Relaxed structures from a DFT study of these cases:
- Ni in place of one Si atom in the top plane of the Si-terminated C54-TiSi2(111) surface; axes a < b < c
- Ni in place of one Si atom 0.6 Å below the Si-terminated C54-TiSi2(111) surface; axes a < b < c
- Ni in place of one Si atom 3.1 Å below the Si-terminated C54-TiSi2(111) surface; axes a < b < c
- Ni in place of one Si atom 4.4 Å below the Si-terminated C54-TiSi2(111) surface; axes a < b < c

They can include metastable forms, forms that only their symmetry keeps from distorting, and reference structures, such as a clean host or a free molecule. Many lattices were held, and may come from another functional. Learned potentials proposed many of the starting structures, and made any amorphous part.

A slab (1 Ni, 35 Si and 18 Ti atoms), relaxed in rev-vdW-DF2 with the first 15 atoms held:
54
Lattice="7.6399 0 0 -3.5942 8.9087 0 0 0 24.4" pbc="T T F"
Si 1.923 2.756 5.5
Si -1.822 5.725 5.5
Si 2.073 8.695 5.5
Si 4.988 2.775 6.434
Si 1.243 5.744 6.434
Si -2.502 8.714 6.434
Ti 3.425 0.784 6.756
Ti -0.319 3.754 6.756
Ti 3.576 6.724 6.756
Ti 6.49 0.804 7.689
Ti 2.746 3.773 7.689
Ti -0.999 6.743 7.689
Si 1.183 1.783 8.011
Si 5.079 4.752 8.011
Si 1.334 7.722 8.011
Si 4.259 1.829 8.924
Si 0.514 4.799 8.926
Si 4.41 7.77 8.929
Si -1.104 2.856 9.215
Si 2.792 5.826 9.214
Si -0.951 8.798 9.213
Si 1.95 2.853 10.145
Si -1.799 5.825 10.138
Si 2.103 8.795 10.141
Ti 0.392 0.87 10.509
Ti 4.283 3.829 10.505
Ti 0.539 6.808 10.502
Ti 3.437 0.907 11.422
Ti -0.307 3.876 11.417
Ti 3.59 6.846 11.42
Si 5.78 1.842 11.722
Si 2.041 4.809 11.715
Si -1.715 7.789 11.713
Si 1.246 1.912 12.719
Si 5.129 4.88 12.691
Si 1.398 7.874 12.694
Si 3.507 2.912 13.035
Si -0.241 5.903 12.988
Si 3.679 8.872 13.015
Si -1.045 2.963 13.736
Si 2.826 5.924 13.735
Si -0.887 8.84 13.735
Ti -2.486 6.88 14.337
Ti 5.052 0.989 14.367
Ti 1.275 3.957 14.352
Ti 4.396 4.025 15.134
Ti 0.649 6.984 15.111
Ti 0.529 1.034 15.166
Si -0.948 5.13 15.536
Si 2.962 8.07 15.515
Si 2.837 2.175 15.67
Ni -0.864 8.881 15.893
Si -1.089 2.779 16.09
Si 2.782 5.735 16.096

A slab (1 Ni, 35 Si and 18 Ti atoms), relaxed in rev-vdW-DF2 with the first 15 atoms held:
54
Lattice="7.6399 0 0 -3.5942 8.9087 0 0 0 24.4" pbc="T T F"
Si 1.923 2.756 5.5
Si -1.822 5.725 5.5
Si 2.073 8.695 5.5
Si 4.988 2.775 6.434
Si 1.243 5.744 6.434
Si -2.502 8.714 6.434
Ti 3.425 0.784 6.756
Ti -0.319 3.754 6.756
Ti 3.576 6.724 6.756
Ti 6.49 0.804 7.689
Ti 2.746 3.773 7.689
Ti -0.999 6.743 7.689
Si 1.183 1.783 8.011
Si 5.079 4.752 8.011
Si 1.334 7.722 8.011
Si 4.256 1.817 8.925
Si 0.509 4.803 8.93
Si 4.412 7.767 8.932
Si -1.11 2.861 9.209
Si 2.788 5.83 9.215
Si -0.952 8.789 9.221
Si 1.943 2.848 10.142
Si 2.106 8.79 10.142
Si -1.812 5.853 10.156
Ti 0.395 0.869 10.507
Ti 4.275 3.825 10.487
Ti 0.537 6.811 10.512
Ti 3.437 0.907 11.412
Ti -0.311 3.885 11.419
Ti 3.593 6.844 11.429
Si 5.777 1.843 11.697
Si 2.035 4.801 11.703
Si -1.689 7.819 11.8
Si 1.251 1.896 12.713
Si 5.112 4.83 12.667
Si 1.375 7.888 12.703
Si 3.502 2.915 12.986
Si -0.262 5.903 13.017
Si 3.665 8.89 12.996
Si -1.037 2.935 13.702
Si 2.768 5.91 13.719
Si -0.884 8.885 14.043
Ti -2.557 6.856 14.215
Ti 5.081 0.995 14.333
Ti 1.247 3.952 14.374
Ti 4.381 3.977 15.123
Ti 0.658 7.015 15.145
Ti 0.52 1.045 15.17
Si 2.852 1.984 15.453
Si -1.049 5.268 15.634
Si 3.008 8.051 15.568
Si -1.046 2.866 16.054
Si 2.744 5.686 16.074
Ni -1.602 7.796 16.076

A slab (1 Ni, 35 Si and 18 Ti atoms), relaxed in rev-vdW-DF2 with the first 15 atoms held:
54
Lattice="7.6399 0 0 -3.5942 8.9087 0 0 0 24.4" pbc="T T F"
Si 1.923 2.756 5.5
Si -1.822 5.725 5.5
Si 2.073 8.695 5.5
Si 4.988 2.775 6.434
Si 1.243 5.744 6.434
Si -2.502 8.714 6.434
Ti 3.425 0.784 6.756
Ti -0.319 3.754 6.756
Ti 3.576 6.724 6.756
Ti 6.49 0.804 7.689
Ti 2.746 3.773 7.689
Ti -0.999 6.743 7.689
Si 1.183 1.783 8.011
Si 5.079 4.752 8.011
Si 1.334 7.722 8.011
Si 4.258 1.832 8.922
Si 0.514 4.796 8.93
Si 4.414 7.763 8.936
Si -1.102 2.856 9.209
Si 2.796 5.834 9.212
Si -0.944 8.795 9.222
Si 1.95 2.849 10.134
Si -1.8 5.831 10.139
Si 2.095 8.79 10.144
Ti 0.388 0.866 10.511
Ti 4.281 3.838 10.509
Ti 0.543 6.797 10.527
Ti 3.449 0.894 11.439
Ti -0.319 3.877 11.408
Ti 3.583 6.83 11.438
Si 5.782 1.835 11.715
Si 2.004 4.826 11.688
Si -1.7 7.761 11.74
Si 1.286 1.966 12.691
Si 5.143 4.877 12.698
Si 1.293 7.849 12.739
Si 7.383 0.12 12.863
Si 3.539 2.94 12.977
Si -0.203 5.871 13.038
Si -1.033 2.931 13.748
Si 2.903 5.706 13.731
Si -0.928 8.901 13.768
Ti 4.961 1.061 14.34
Ti 1.261 3.885 14.383
Ti -2.403 6.837 14.394
Ni 2.855 7.86 14.429
Ti 0.451 0.948 15.162
Ti 4.352 3.959 15.15
Ti 0.655 6.879 15.217
Si 2.745 2.04 15.519
Si -0.932 4.976 15.522
Si 3.05 6.119 16.038
Si 6.438 2.643 16.108
Si -1.038 8.579 16.12

A slab (1 Ni, 35 Si and 18 Ti atoms), relaxed in rev-vdW-DF2 with the first 15 atoms held:
54
Lattice="7.6399 0 0 -3.5942 8.9087 0 0 0 24.4" pbc="T T F"
Si 1.923 2.756 5.5
Si -1.822 5.725 5.5
Si 2.073 8.695 5.5
Si 4.988 2.775 6.434
Si 1.243 5.744 6.434
Si -2.502 8.714 6.434
Ti 3.425 0.784 6.756
Ti -0.319 3.754 6.756
Ti 3.576 6.724 6.756
Ti 6.49 0.804 7.689
Ti 2.746 3.773 7.689
Ti -0.999 6.743 7.689
Si 1.183 1.783 8.011
Si 5.079 4.752 8.011
Si 1.334 7.722 8.011
Si 4.254 1.832 8.928
Si 0.498 4.796 8.928
Si 4.414 7.757 8.928
Si -1.112 2.847 9.235
Si 2.779 5.819 9.19
Si -0.949 8.79 9.228
Si 1.954 2.848 10.149
Si -1.808 5.855 10.159
Si 2.11 8.783 10.155
Ti 0.398 0.874 10.475
Ti 4.282 3.847 10.504
Ti 0.537 6.808 10.513
Ti 3.458 0.911 11.428
Ti -0.318 3.879 11.424
Ti 3.567 6.806 11.378
Si 2.013 4.806 11.698
Si 5.884 1.704 11.825
Si -1.815 7.862 11.787
Si 1.204 1.861 12.73
Si 5.166 4.886 12.697
Si 1.466 7.914 12.689
Ni 7.26 0.005 12.959
Si 3.499 2.941 12.986
Si -0.213 5.952 12.979
Si 2.901 5.859 13.709
Si -0.915 8.904 13.749
Si -1.016 2.935 13.772
Ti 4.982 1.021 14.388
Ti 1.295 3.944 14.358
Ti -2.418 6.881 14.398
Ti 4.387 4.011 15.134
Si 2.97 8.045 15.081
Ti 0.509 1.081 15.19
Ti 0.63 6.942 15.159
Si 2.795 2.147 15.513
Si -0.929 5.038 15.47
Si 6.465 2.72 16.131
Si 2.784 5.79 16.076
Si -0.959 8.706 16.095

A slab (1 Ni, 35 Si and 18 Ti atoms), relaxed in rev-vdW-DF2 with the first 15 atoms held:
54
Lattice="7.6399 0 0 -3.5942 8.9087 0 0 0 24.4" pbc="T T F"
Si 1.923 2.756 5.5
Si -1.822 5.725 5.5
Si 2.073 8.695 5.5
Si 4.988 2.775 6.434
Si 1.243 5.744 6.434
Si -2.502 8.714 6.434
Ti 3.425 0.784 6.756
Ti -0.319 3.754 6.756
Ti 3.576 6.724 6.756
Ti 6.49 0.804 7.689
Ti 2.746 3.773 7.689
Ti -0.999 6.743 7.689
Si 1.183 1.783 8.011
Si 5.079 4.752 8.011
Si 1.334 7.722 8.011
Si 4.243 1.828 8.933
Si 0.505 4.792 8.933
Si 4.377 7.737 8.94
Si -1.104 2.837 9.194
Si -0.977 8.809 9.21
Si 2.745 5.726 9.362
Si -1.794 5.841 10.136
Si 2.104 8.793 10.139
Si 1.919 2.936 10.199
Ti 0.396 0.856 10.503
Ti 4.312 3.834 10.501
Ti 0.539 6.822 10.487
Ti 3.438 0.919 11.422
Ti -0.347 3.849 11.383
Ti 3.637 6.872 11.434
Si 5.767 1.833 11.728
Si -1.674 7.784 11.739
Ni 2.002 4.72 11.837
Si 1.246 1.974 12.669
Si 5.211 4.922 12.704
Si 1.438 7.865 12.691
Si 3.427 3.1 12.914
Si 0.024 5.833 12.941
Si 3.705 8.882 12.997
Si 2.885 5.821 13.647
Si -1.045 2.946 13.739
Si -0.856 8.875 13.765
Ti 5.056 0.965 14.367
Ti -2.471 6.927 14.364
Ti 1.283 3.91 14.482
Ti 0.5 1.022 15.14
Ti 4.398 3.958 15.135
Ti 0.641 6.985 15.147
Si 2.83 2.037 15.403
Si -0.943 5.073 15.401
Si 2.961 8.049 15.487
Si 2.814 5.73 16.019
Si -1.083 2.764 16.105
Si -1.017 8.64 16.132
